Relaxed structures from a DFT study of the Lomer edge dislocation in GaAs (F-43m)

They can include metastable forms and reference structures, such as a clean host or a free molecule. Learned potentials proposed many of the starting structures, and made any amorphous part.

A clean dipole's atoms and cell (140 As and 140 Ga atoms), relaxed in r2SCAN:
280
Lattice="19.9079 -20.1493 -2.0116 19.9108 20.1493 1.9971 0 0 8.0168" pbc="T T T"
Ga 19.95 -18.005 -0.007
As 22.044 -16.567 -0.008
As 18.073 -16.513 -0.007
Ga 20.44 -12.251 -0.007
Ga 24.432 -12.285 -0.009
Ga 16.545 -12.142 -0.006
Ga 12.631 -11.979 -0.005
As 26.511 -10.885 -0.01
As 18.532 -10.755 -0.006
As 22.453 -10.813 -0.009
As 10.616 -10.674 -0.004
As 14.638 -10.679 -0.005
Ga 8.634 -6.676 -0.003
Ga 12.598 -6.675 -0.005
Ga 16.498 -6.565 -0.005
Ga 20.368 -6.477 -0.008
Ga 24.378 -6.47 -0.009
Ga 28.469 -6.379 -0.01
Ga 32.583 -6.379 -0.011
As 10.616 -5.362 -0.004
As 6.729 -5.224 -0.003
As 14.504 -5.225 -0.005
As 18.355 -5.038 -0.007
As 22.319 -5.029 -0.008
As 26.357 -4.976 -0.01
As 34.695 -4.977 -0.012
As 30.526 -4.856 -0.011
Ga 9.4 -1.238 -0.004
Ga 11.834 -1.239 -0.004
Ga 5.553 -0.823 -0.001
Ga 15.678 -0.823 -0.006
Ga 1.541 -0.744 0
Ga 19.692 -0.744 -0.007
Ga 23.728 -0.7 -0.008
Ga 37.324 -0.699 -0.013
Ga 27.82 -0.622 -0.01
Ga 33.233 -0.621 -0.012
As 19.555 -19.406 1.997
Ga 18.291 -15.097 1.997
Ga 22.258 -15.143 1.996
As 20.329 -13.674 1.997
As 24.346 -13.739 1.995
As 16.477 -13.52 1.999
Ga 18.53 -9.361 1.998
Ga 22.454 -9.368 1.996
Ga 26.501 -9.395 1.994
Ga 10.616 -9.332 2.001
Ga 14.627 -9.333 1.999
As 8.607 -8.017 2.001
As 12.624 -8.017 2
As 16.578 -7.934 1.999
As 20.471 -7.901 1.997
As 24.464 -7.93 1.995
As 28.512 -7.877 1.994
Ga 10.617 -4.03 2.001
Ga 6.846 -3.864 2.002
Ga 14.388 -3.864 2
Ga 18.161 -3.626 1.997
Ga 22.131 -3.597 1.996
Ga 26.222 -3.521 1.994
Ga 34.831 -3.521 1.992
Ga 30.526 -3.362 1.993
As 8.793 -2.512 2
As 12.441 -2.514 2.001
As 5.122 -2.215 2.003
As 16.111 -2.214 1.998
As 20.049 -2.149 1.997
As 24.059 -2.119 1.996
As 36.993 -2.119 1.991
As 28.224 -2.024 1.994
As 32.829 -2.024 1.992
Ga 8.183 1.909 2.002
Ga 13.05 1.909 1.999
Ga 4.054 2.097 2.004
Ga 17.18 2.097 1.997
Ga 21.192 2.144 1.997
Ga 25.13 2.204 1.996
Ga 35.924 2.205 1.99
Ga 28.793 2.681 1.994
Ga 32.26 2.68 1.993
As 10.616 3.105 2.001
As 6.24 3.466 2.002
As 14.993 3.466 1.999
As 19.098 3.583 1.998
As 23.069 3.635 1.997
As 26.77 3.931 1.994
As 34.283 3.932 1.992
As 30.527 4.277 1.994
Ga 8.601 7.717 2.001
Ga 12.634 7.717 2
Ga 16.711 7.864 1.999
Ga 20.704 7.898 1.997
Ga 24.598 8.006 1.995
Ga 28.512 8.17 1.994
As 10.617 9.242 2.001
As 14.631 9.264 2
As 18.69 9.335 1.999
As 22.611 9.394 1.996
As 26.504 9.47 1.995
Ga 24.646 13.585 1.995
Ga 16.766 13.679 1.999
Ga 20.775 13.672 1.998
As 18.825 15.121 1.998
As 22.788 15.111 1.997
Ga 19.95 -18.005 4.002
As 22.044 -16.567 4
As 18.073 -16.513 4.001
Ga 20.44 -12.251 4.001
Ga 24.432 -12.285 3.999
Ga 16.545 -12.142 4.003
Ga 12.631 -11.979 4.004
As 26.512 -10.885 3.999
As 18.532 -10.755 4.002
As 22.453 -10.813 4
As 10.616 -10.674 4.005
As 14.638 -10.679 4.003
Ga 8.634 -6.676 4.006
Ga 12.599 -6.675 4.004
Ga 16.498 -6.565 4.003
Ga 20.368 -6.477 4.001
Ga 24.378 -6.47 3.999
Ga 28.469 -6.379 3.998
Ga 32.583 -6.379 3.997
As 10.616 -5.362 4.005
As 6.728 -5.225 4.006
As 14.504 -5.225 4.004
As 18.355 -5.038 4.001
As 22.319 -5.029 4
As 26.357 -4.976 3.998
As 34.695 -4.977 3.997
As 30.526 -4.856 3.997
Ga 9.4 -1.238 4.005
Ga 11.834 -1.239 4.005
Ga 5.554 -0.823 4.007
Ga 15.678 -0.823 4.002
Ga 1.541 -0.744 4.008
Ga 19.692 -0.744 4.001
Ga 23.728 -0.7 4
Ga 37.324 -0.699 3.995
Ga 27.819 -0.622 3.999
Ga 33.234 -0.622 3.996
As 7.75 0.528 4.007
As 13.482 0.529 4.003
As 3.677 0.693 4.008
As 17.555 0.694 4.001
As 21.587 0.743 4.001
As 25.623 0.816 4
As 35.43 0.817 3.995
As 29.283 1.342 3.998
As 31.77 1.343 3.997
Ga 10.617 4.632 4.005
Ga 6.403 4.909 4.007
Ga 14.832 4.908 4.003
Ga 18.885 5.006 4.002
Ga 22.852 5.052 4.001
Ga 26.68 5.304 3.999
Ga 34.373 5.305 3.996
Ga 30.527 5.577 3.998
As 8.582 6.212 4.005
As 12.652 6.212 4.004
As 16.796 6.41 4.003
As 20.814 6.475 4.002
As 24.666 6.629 3.999
As 28.517 6.836 3.998
As 32.537 6.836 3.997
Ga 10.618 10.746 4.005
Ga 14.643 10.754 4.004
Ga 18.689 10.781 4.003
Ga 22.613 10.788 4
Ga 26.516 10.815 3.999
As 16.679 12.219 4.003
As 20.672 12.248 4.002
As 24.565 12.216 3.999
As 12.631 12.272 4.004
Ga 22.983 16.523 4.001
Ga 19.013 16.552 4.002
As 21.094 18 4.001
As 19.555 -19.406 6.006
Ga 18.291 -15.097 6.006
Ga 22.258 -15.143 6.005
As 20.329 -13.674 6.005
As 24.346 -13.738 6.004
As 16.477 -13.52 6.007
Ga 18.53 -9.361 6.006
Ga 22.455 -9.368 6.004
Ga 26.5 -9.395 6.003
Ga 10.616 -9.332 6.009
Ga 14.627 -9.333 6.007
As 8.607 -8.017 6.01
As 12.624 -8.017 6.008
As 16.578 -7.934 6.007
As 20.471 -7.901 6.005
As 24.464 -7.93 6.003
As 28.512 -7.877 6.002
Ga 10.616 -4.03 6.009
Ga 6.846 -3.864 6.01
Ga 14.388 -3.864 6.008
Ga 18.161 -3.626 6.006
Ga 22.131 -3.597 6.004
Ga 26.221 -3.521 6.003
Ga 34.831 -3.521 6.001
Ga 30.527 -3.362 6.002
As 8.792 -2.512 6.009
As 12.441 -2.514 6.009
As 5.121 -2.215 6.011
As 16.111 -2.215 6.006
As 20.049 -2.149 6.005
As 24.059 -2.119 6.004
As 36.993 -2.119 5.999
As 28.224 -2.025 6.003
As 32.829 -2.024 6.001
Ga 8.183 1.909 6.011
Ga 13.05 1.909 6.008
Ga 4.054 2.097 6.012
Ga 17.18 2.097 6.006
Ga 21.192 2.144 6.005
Ga 25.13 2.204 6.005
Ga 35.924 2.205 5.999
Ga 28.793 2.68 6.002
Ga 32.26 2.68 6.001
As 10.616 3.106 6.009
As 6.24 3.466 6.011
As 14.993 3.466 6.008
As 19.098 3.583 6.006
As 23.069 3.635 6.005
As 26.77 3.931 6.003
As 34.282 3.932 6.001
As 30.527 4.277 6.002
Ga 8.601 7.717 6.01
Ga 12.634 7.717 6.009
Ga 16.711 7.864 6.007
Ga 20.704 7.898 6.005
Ga 24.598 8.007 6.004
Ga 28.512 8.17 6.003
As 10.617 9.242 6.009
As 14.631 9.264 6.008
As 18.689 9.335 6.007
As 22.611 9.395 6.004
As 26.504 9.47 6.004
Ga 24.646 13.585 6.004
Ga 16.766 13.679 6.008
Ga 20.775 13.672 6.006
As 18.825 15.121 6.006
As 22.788 15.111 6.005
As 7.75 0.528 8.015
As 13.482 0.528 8.011
As 3.678 0.693 8.017
As 17.555 0.694 8.01
As 21.586 0.744 8.009
As 25.623 0.815 8.009
As 35.43 0.817 8.003
As 29.283 1.343 8.007
As 31.77 1.343 8.005
Ga 10.617 4.631 8.014
Ga 6.403 4.909 8.015
Ga 14.832 4.908 8.011
Ga 18.885 5.006 8.01
Ga 22.852 5.052 8.009
Ga 26.681 5.305 8.007
Ga 34.373 5.305 8.005
Ga 30.527 5.576 8.006
As 8.582 6.212 8.014
As 12.652 6.212 8.013
As 16.796 6.41 8.011
As 20.814 6.475 8.01
As 24.666 6.629 8.008
As 28.517 6.836 8.007
As 32.536 6.836 8.005
Ga 10.618 10.746 8.013
Ga 14.643 10.754 8.012
Ga 18.689 10.781 8.011
Ga 22.613 10.788 8.009
Ga 26.516 10.815 8.008
As 16.679 12.219 8.012
As 20.672 12.248 8.01
As 24.565 12.216 8.008
As 12.631 12.273 8.013
Ga 22.983 16.523 8.009
Ga 19.013 16.552 8.011
As 21.094 18 8.01

A clean dipole's atoms and cell (140 As and 140 Ga atoms), relaxed in r2SCAN:
280
Lattice="20.5711 -20.0199 -1.8448 19.5959 20.0199 1.9989 0 0 8.0168" pbc="T T T"
As 7.367 -6.567 0.048
Ga 5.816 -2.217 0.045
As 3.934 -0.718 0.039
Ga 17.206 -13.621 0.147
As 15.232 -12.223 0.114
As 19.21 -12.191 0.143
Ga 9.241 -8.091 0.056
Ga 13.263 -8.127 0.081
Ga 17.194 -8.054 0.109
Ga 21.175 -7.894 0.129
As 11.25 -6.806 0.067
As 15.179 -6.69 0.088
As 19.098 -6.566 0.106
As 23.098 -6.376 0.12
Ga 13.183 -2.925 0.074
Ga 9.41 -2.615 0.055
Ga 16.726 -2.535 0.082
Ga 20.434 -2.21 0.085
Ga 24.466 -1.968 0.075
As 14.705 -1.144 0.071
As 7.909 -0.767 0.052
As 18.302 -0.758 0.073
As 22.196 -0.629 0.071
Ga 20.777 -19.317 0.189
As 18.867 -17.861 0.178
Ga 21.212 -13.566 0.169
Ga 25.221 -13.532 0.193
As 23.237 -12.094 0.175
As 27.283 -12.101 0.218
Ga 25.265 -7.64 0.188
Ga 29.344 -7.624 0.238
As 27.29 -6.097 0.234
Ga 38.039 -2.164 0.193
Ga 34.011 -2.099 0.223
As 36.132 -0.696 0.189
As 32.158 -0.564 0.198
As 31.425 -6.202 0.307
Ga 29.794 -1.525 0.535
As 11.648 -0.01 1.339
Ga 28.825 0.734 1.415
Ga 25.281 0.963 1.915
As 27.14 2.46 1.885
Ga 11.213 -5.46 2.039
Ga 7.414 -5.185 2.048
Ga 14.018 0.177 2.017
Ga 4.177 0.696 2.048
As 10.32 1.946 1.983
As 2.264 2.164 2.035
As 23.321 2.417 2.004
Ga 20.974 6.533 2.032
Ga 24.941 6.539 1.988
Ga 28.893 6.584 2.043
As 18.931 7.9 2.047
As 22.949 7.949 2.018
As 26.892 7.942 2.038
Ga 24.945 12.102 2.039
Ga 21.007 12.154 2.036
As 19.03 13.564 2.041
As 23.035 13.579 2.039
Ga 21.46 17.845 2.035
As 19.55 19.308 2.03
Ga 15.257 -10.857 2.116
Ga 11.278 -10.78 2.069
Ga 19.251 -10.789 2.141
As 13.283 -9.457 2.089
As 17.228 -9.44 2.112
As 21.218 -9.317 2.135
Ga 15.113 -5.359 2.107
Ga 18.987 -5.19 2.122
Ga 22.976 -4.941 2.118
As 9.439 -3.84 2.114
As 16.932 -3.827 2.125
As 5.603 -3.615 2.056
As 20.79 -3.61 2.101
As 24.86 -3.396 2.1
Ga 8.163 0.629 2.082
Ga 17.757 0.621 2.074
Ga 21.656 0.734 2.068
As 15.546 2.021 2.062
As 6.26 2.126 2.054
As 19.547 2.195 2.065
As 30.651 2.303 2.123
Ga 12.828 6.257 2.066
Ga 8.709 6.417 2.082
Ga 16.966 6.413 2.067
Ga 32.819 6.428 2.104
As 10.798 7.803 2.078
As 14.847 7.766 2.076
As 30.897 7.9 2.065
Ga 16.962 12.137 2.056
Ga 12.857 12.266 2.103
As 14.994 13.599 2.066
Ga 19.053 -16.447 2.177
Ga 23.042 -16.429 2.191
As 17.114 -15.012 2.156
As 21.092 -14.989 2.177
As 25.114 -14.98 2.198
Ga 23.284 -10.641 2.175
Ga 27.306 -10.597 2.212
As 25.29 -9.131 2.194
As 29.349 -9.145 2.237
Ga 27.214 -4.563 2.248
As 13.086 -4.018 2.174
As 33.738 -3.507 2.235
Ga 36.417 0.71 2.188
Ga 32.518 0.827 2.182
As 34.551 2.207 2.173
Ga 31.455 -4.693 2.331
As 29.444 -3.078 2.471
As 26.011 -0.216 3.916
Ga 27.049 3.814 3.907
As 4 -0.735 4.047
Ga 23.104 3.755 4.01
As 21.08 5.151 4.035
As 25.03 5.184 3.983
As 28.937 5.255 4.046
Ga 22.925 9.329 4.027
Ga 26.859 9.281 4.046
As 20.942 10.743 4.039
As 24.915 10.727 4.042
Ga 19.168 14.986 4.046
Ga 23.154 14.984 4.047
As 17.232 16.438 4.046
As 21.234 16.433 4.042
As 15.235 -12.226 4.122
Ga 9.256 -8.075 4.064
Ga 13.239 -8.112 4.089
Ga 17.209 -8.077 4.118
Ga 21.192 -7.91 4.138
As 11.243 -6.756 4.076
As 15.192 -6.725 4.097
As 7.369 -6.562 4.056
As 19.117 -6.594 4.114
As 23.104 -6.38 4.131
Ga 12.472 -2.547 4.078
Ga 10.002 -2.406 4.066
Ga 16.493 -2.42 4.088
Ga 5.934 -2.202 4.053
Ga 20.376 -2.202 4.093
Ga 24.444 -1.968 4.083
As 14.371 -1.098 4.078
As 8.1 -0.843 4.06
As 18.205 -0.769 4.08
As 22.156 -0.635 4.079
Ga 10.754 3.35 4.068
Ga 15.171 3.418 4.074
Ga 6.498 3.564 4.053
Ga 19.229 3.594 4.067
Ga 30.765 3.693 4.127
As 12.904 4.715 4.073
As 8.685 4.867 4.063
As 17.087 4.965 4.07
As 32.776 5.055 4.112
Ga 10.79 9.326 4.079
Ga 14.838 9.258 4.08
Ga 18.924 9.318 4.05
As 28.865 10.598 4.063
As 16.892 10.697 4.06
As 12.833 10.774 4.101
Ga 15.113 15.032 4.069
Ga 20.777 -19.317 4.196
As 18.867 -17.86 4.185
Ga 17.209 -13.622 4.156
Ga 21.21 -13.563 4.178
Ga 25.218 -13.529 4.2
As 19.209 -12.186 4.151
As 23.234 -12.089 4.183
As 27.282 -12.1 4.203
Ga 25.269 -7.642 4.202
Ga 29.345 -7.625 4.247
As 27.292 -6.099 4.244
Ga 34.015 -2.098 4.231
As 36.139 -0.697 4.198
As 32.161 -0.564 4.206
Ga 34.692 3.597 4.17
As 31.425 -6.203 4.317
Ga 29.795 -1.524 4.541
Ga 28.826 0.737 5.419
Ga 25.28 0.964 5.924
As 27.138 2.461 5.89
As 13.082 -4.015 5.99
As 9.436 -3.843 6.014
As 5.602 -3.615 6.05
Ga 8.164 0.628 6.039
Ga 4.178 0.696 6.045
As 2.264 2.163 6.04
As 23.321 2.418 6.012
Ga 8.708 6.418 6.045
Ga 20.973 6.533 6.04
Ga 24.94 6.537 5.997
As 22.948 7.947 6.027
As 26.89 7.938 6.047
Ga 21.003 12.15 6.045
Ga 24.946 12.103 6.047
As 23.03 13.574 6.047
Ga 21.494 17.847 6.044
Ga 17.48 17.856 6.046
As 19.572 19.304 6.038
Ga 15.257 -10.857 6.121
Ga 11.278 -10.78 6.08
As 13.284 -9.457 6.091
As 17.229 -9.44 6.131
Ga 11.211 -5.46 6.111
Ga 15.11 -5.356 6.084
Ga 7.411 -5.187 6.065
Ga 18.986 -5.19 6.098
Ga 22.973 -4.939 6.123
As 16.931 -3.826 6.059
As 20.788 -3.609 6.098
As 24.858 -3.395 6.106
Ga 14.018 0.175 6.138
Ga 17.758 0.621 6.081
Ga 21.656 0.734 6.077
As 15.545 2.021 6.088
As 6.261 2.125 6.052
As 19.547 2.195 6.075
As 30.651 2.303 6.132
Ga 12.828 6.258 6.082
Ga 16.966 6.414 6.072
Ga 32.819 6.429 6.113
Ga 28.895 6.584 6.052
As 10.797 7.804 6.076
As 14.847 7.766 6.081
As 18.931 7.901 6.054
As 30.898 7.901 6.074
Ga 16.961 12.136 6.065
Ga 12.857 12.266 6.113
As 14.993 13.599 6.075
As 19.028 13.562 6.05
Ga 19.052 -16.448 6.186
Ga 23.038 -16.431 6.199
As 17.114 -15.013 6.165
As 21.089 -14.991 6.183
As 25.105 -14.982 6.205
Ga 19.252 -10.79 6.154
Ga 23.287 -10.641 6.188
Ga 27.32 -10.615 6.221
As 21.22 -9.317 6.152
As 25.3 -9.141 6.204
As 29.352 -9.149 6.246
As 33.738 -3.507 6.243
Ga 36.417 0.71 6.196
Ga 32.518 0.826 6.19
As 10.323 1.942 6.152
As 34.551 2.207 6.181
Ga 31.455 -4.691 6.339
Ga 27.214 -4.562 6.254
As 29.443 -3.075 6.479
As 11.647 -0.013 6.809
As 26.028 -0.21 7.923
Ga 27.048 3.81 7.916
Ga 23.1 3.755 8.019
As 21.075 5.15 8.044
As 25.029 5.182 7.992
Ga 22.925 9.33 8.034
As 20.941 10.742 8.049
As 24.915 10.728 8.05
Ga 23.153 14.984 8.048
As 21.234 16.433 8.047
Ga 15.153 3.437 8.081
Ga 10.597 3.506 8.075
Ga 6.486 3.56 8.061
Ga 19.222 3.595 8.075
Ga 30.765 3.693 8.136
As 12.855 4.728 8.081
As 8.598 4.974 8.07
As 17.078 4.973 8.078
As 32.776 5.055 8.12
As 28.935 5.254 8.054
Ga 10.788 9.318 8.088
Ga 14.838 9.256 8.089
Ga 18.923 9.316 8.06
Ga 26.859 9.282 8.051
As 28.865 10.598 8.064
As 16.891 10.695 8.07
As 12.832 10.769 8.11
Ga 15.113 15.033 8.077
Ga 19.168 14.986 8.052
As 17.233 16.438 8.053
Ga 34.692 3.596 8.178

A clean dipole's atoms and cell (140 As and 140 Ga atoms), relaxed in r2SCAN:
280
Lattice="20.4982 -20.1799 -1.9748 19.323 20.1799 1.9916 0 0 8.0168" pbc="T T T"
Ga 20.244 -19.474 0.039
As 22.328 -18.039 0.035
Ga 16.705 -13.771 0.035
Ga 20.685 -13.74 0.035
Ga 24.688 -13.718 0.031
As 14.809 -12.283 0.036
As 18.713 -12.328 0.035
As 22.709 -12.268 0.03
As 26.727 -12.251 0.032
Ga 12.877 -8.08 0.037
Ga 16.762 -8.089 0.035
Ga 8.896 -8.034 0.037
Ga 20.705 -7.976 0.029
Ga 28.825 -7.862 0.021
Ga 24.728 -7.815 0.02
As 10.886 -6.751 0.041
As 14.804 -6.676 0.037
As 18.674 -6.601 0.032
As 7.003 -6.544 0.035
As 30.935 -6.5 0.023
As 22.636 -6.438 0.026
As 26.766 -6.329 0.021
Ga 9.656 -2.536 0.045
Ga 16.195 -2.537 0.023
Ga 5.607 -2.184 0.015
Ga 19.951 -2.213 0.029
Ga 37.333 -2.163 0.028
Ga 23.929 -2.055 0.019
Ga 33.303 -2.143 0.026
As 14.129 -1.285 0.012
As 7.781 -0.872 -0.007
As 17.843 -0.795 0.033
As 3.637 -0.731 0.012
As 21.765 -0.651 0.022
As 31.329 -0.687 0.028
As 35.371 -0.72 0.025
As 25.346 -0.099 0.009
Ga 12.148 -2.705 0.069
Ga 29.245 -2.079 0.086
As 11.975 1.34 0.935
As 9.876 2.071 1.915
Ga 18.517 -16.625 2.04
Ga 22.526 -16.612 2.039
As 16.578 -15.189 2.04
As 20.563 -15.174 2.039
As 24.603 -15.176 2.031
Ga 14.839 -10.895 2.039
Ga 18.77 -10.902 2.037
Ga 22.757 -10.811 2.031
Ga 26.749 -10.766 2.021
Ga 10.927 -10.712 2.036
As 16.807 -9.484 2.038
As 12.932 -9.428 2.037
As 20.742 -9.418 2.03
As 28.816 -9.354 2.022
As 24.748 -9.289 2.027
Ga 10.834 -5.421 2.049
Ga 7.071 -5.169 2.042
Ga 18.542 -5.208 2.049
Ga 22.51 -4.984 2.031
Ga 30.988 -5.042 2.027
Ga 26.743 -4.832 2.027
As 5.265 -3.585 2.024
As 20.359 -3.62 2.036
As 28.989 -3.559 2.026
As 33.077 -3.586 2.029
As 24.446 -3.444 2.029
Ga 13.752 0.043 1.996
Ga 7.828 0.54 1.999
Ga 17.445 0.611 2.039
Ga 3.794 0.698 2.012
Ga 31.414 0.743 2.027
Ga 35.506 0.708 2.029
Ga 21.378 0.758 2.028
Ga 25.158 1.198 2.028
As 15.258 1.956 2.039
As 5.909 2.089 2.003
As 37.601 2.138 2.028
As 19.25 2.194 2.026
As 33.532 2.175 2.026
As 23.049 2.497 2.028
As 29.578 2.531 2.025
As 27.028 2.75 2.029
Ga 12.406 6.259 1.98
Ga 8.229 6.443 2.012
Ga 16.525 6.403 2.014
Ga 20.459 6.623 2.023
Ga 32.115 6.565 2.027
Ga 24.395 6.706 2.026
Ga 28.262 6.879 2.027
As 10.35 7.789 1.997
As 14.421 7.766 2.004
As 18.422 7.976 2.018
As 22.389 8.078 2.022
As 30.28 8.122 2.028
As 26.26 8.183 2.026
Ga 12.434 12.191 1.997
Ga 16.444 12.234 2.005
Ga 20.438 12.311 2.014
Ga 24.328 12.304 2.022
As 14.458 13.68 2
As 18.456 13.716 2.006
As 22.42 13.776 2.014
Ga 20.865 18.036 2.005
As 18.901 19.464 2.002
Ga 14.675 -5.335 2.052
As 12.708 -3.985 2.077
As 9.037 -3.837 2.051
As 16.521 -3.825 2.061
Ga 20.238 -19.475 4.047
As 22.317 -18.038 4.045
Ga 16.707 -13.768 4.043
Ga 20.686 -13.739 4.041
Ga 24.69 -13.72 4.032
As 14.81 -12.28 4.045
As 18.714 -12.325 4.041
As 22.709 -12.266 4.036
As 26.725 -12.248 4.011
Ga 12.876 -8.093 4.045
Ga 16.767 -8.1 4.047
Ga 8.895 -8.039 4.046
Ga 20.719 -7.99 4.037
Ga 28.827 -7.864 4.027
Ga 24.731 -7.816 4.036
As 10.887 -6.762 4.047
As 18.69 -6.626 4.038
As 7.004 -6.547 4.047
As 30.935 -6.5 4.03
As 22.64 -6.441 4.036
As 26.769 -6.33 4.031
Ga 16.074 -2.44 4.041
Ga 5.598 -2.181 4.029
Ga 19.929 -2.216 4.042
Ga 37.331 -2.163 4.035
Ga 23.917 -2.056 4.037
Ga 29.242 -2.079 3.966
Ga 33.301 -2.143 4.032
As 7.762 -0.85 4.035
As 17.81 -0.788 4.047
As 3.631 -0.727 4.019
As 21.746 -0.652 4.038
As 31.326 -0.687 4.025
As 35.369 -0.72 4.032
As 25.337 -0.101 4.048
Ga 14.783 3.368 4.024
Ga 6.087 3.533 4.005
Ga 10.308 3.452 3.962
Ga 18.811 3.591 4.027
Ga 33.863 3.578 4.032
Ga 22.626 3.867 4.006
Ga 30.026 3.911 4.027
As 12.505 4.734 3.989
As 8.22 4.924 3.988
As 16.672 4.956 4.025
As 20.597 5.22 4.02
As 32.068 5.172 4.033
As 24.501 5.337 4.033
As 28.33 5.585 4.041
Ga 14.41 9.247 4.004
Ga 10.343 9.293 3.992
Ga 18.408 9.403 4.024
Ga 22.354 9.477 4.024
Ga 26.229 9.522 4.03
As 12.398 10.724 4.002
As 16.383 10.784 4.011
As 28.239 10.8 4.031
As 20.374 10.884 4.019
As 24.281 10.929 4.027
Ga 14.559 15.131 4.006
Ga 18.584 15.151 4.011
Ga 22.554 15.193 4.017
As 16.621 16.587 4.006
As 20.613 16.62 4.01
As 14.807 -6.694 4.051
Ga 12.077 -2.677 4.058
Ga 9.606 -2.52 4.052
As 13.943 -1.158 4.073
Ga 26.545 4.056 4.055
Ga 27.554 -0.613 4.801
Ga 18.512 -16.625 6.048
Ga 22.511 -16.61 6.048
As 16.574 -15.188 6.047
As 20.553 -15.172 6.047
As 24.577 -15.168 6.043
Ga 14.839 -10.896 6.05
Ga 18.773 -10.905 6.048
Ga 22.761 -10.813 6.042
Ga 26.769 -10.79 6.032
As 20.745 -9.419 6.045
As 28.823 -9.359 6.032
As 24.761 -9.304 6.036
Ga 10.841 -5.426 6.048
Ga 14.671 -5.322 6.046
Ga 7.079 -5.162 6.049
Ga 18.551 -5.214 6.028
Ga 22.516 -4.984 6.038
Ga 30.986 -5.046 6.036
Ga 26.794 -4.833 6.034
As 16.534 -3.831 6.013
As 5.265 -3.589 6.032
As 20.367 -3.623 6.042
As 33.075 -3.584 6.038
As 24.46 -3.45 6.036
As 29.014 -3.535 6.035
Ga 7.82 0.619 6.024
Ga 3.776 0.696 6.023
Ga 31.403 0.732 6.035
Ga 35.503 0.706 6.037
Ga 21.318 0.759 6.039
Ga 24.932 1.217 6.037
As 5.87 2.1 6.015
As 9.891 2.097 6.027
As 37.596 2.138 6.036
As 19.185 2.192 6.039
As 33.526 2.169 6.034
As 29.583 2.532 6.034
As 22.92 2.565 6.037
As 26.988 2.661 6.036
Ga 12.404 6.267 6
Ga 16.526 6.4 6.034
Ga 8.229 6.453 5.959
Ga 20.475 6.609 6.033
Ga 32.116 6.567 6.036
Ga 24.39 6.711 6.035
Ga 28.274 6.9 6.035
As 10.349 7.796 5.986
As 14.423 7.767 6.004
As 18.432 7.965 6.027
As 22.389 8.083 6.031
As 30.291 8.136 6.036
As 26.26 8.185 6.035
Ga 12.433 12.191 6.007
Ga 16.443 12.236 6.015
Ga 20.439 12.31 6.022
Ga 24.328 12.302 6.033
As 14.457 13.681 6.011
As 18.456 13.716 6.015
As 22.42 13.775 6.021
Ga 20.862 18.036 6.012
As 18.898 19.464 6.01
Ga 10.927 -10.713 6.053
As 16.809 -9.487 6.052
As 12.931 -9.429 6.054
As 12.701 -3.971 6.053
As 9.053 -3.833 6.055
Ga 13.614 0.148 6.106
Ga 17.375 0.608 6.054
As 15.161 1.99 6.057
As 11.251 0.22 6.862
Ga 27.561 -0.61 7.269
Ga 6.049 3.543 8.015
Ga 10.085 3.618 7.991
Ga 18.79 3.595 8.044
Ga 33.86 3.578 8.037
Ga 30.024 3.912 8.041
Ga 26.542 4.054 8.018
As 12.413 4.77 7.991
As 16.631 4.944 8.038
As 8.091 5.053 7.987
As 20.585 5.218 8.046
As 32.066 5.172 8.039
As 24.496 5.336 8.036
As 28.326 5.584 8.03
Ga 14.407 9.241 8.012
Ga 10.347 9.279 8.003
Ga 18.409 9.404 8.027
Ga 22.353 9.476 8.036
Ga 26.23 9.521 8.039
As 12.398 10.719 8.011
As 16.381 10.781 8.017
As 28.239 10.8 8.043
As 20.375 10.885 8.028
As 24.28 10.927 8.037
Ga 14.558 15.134 8.015
Ga 18.585 15.152 8.019
Ga 22.553 15.19 8.025
As 16.622 16.588 8.015
As 20.615 16.621 8.018
Ga 14.69 3.37 8.067
Ga 22.618 3.867 8.067
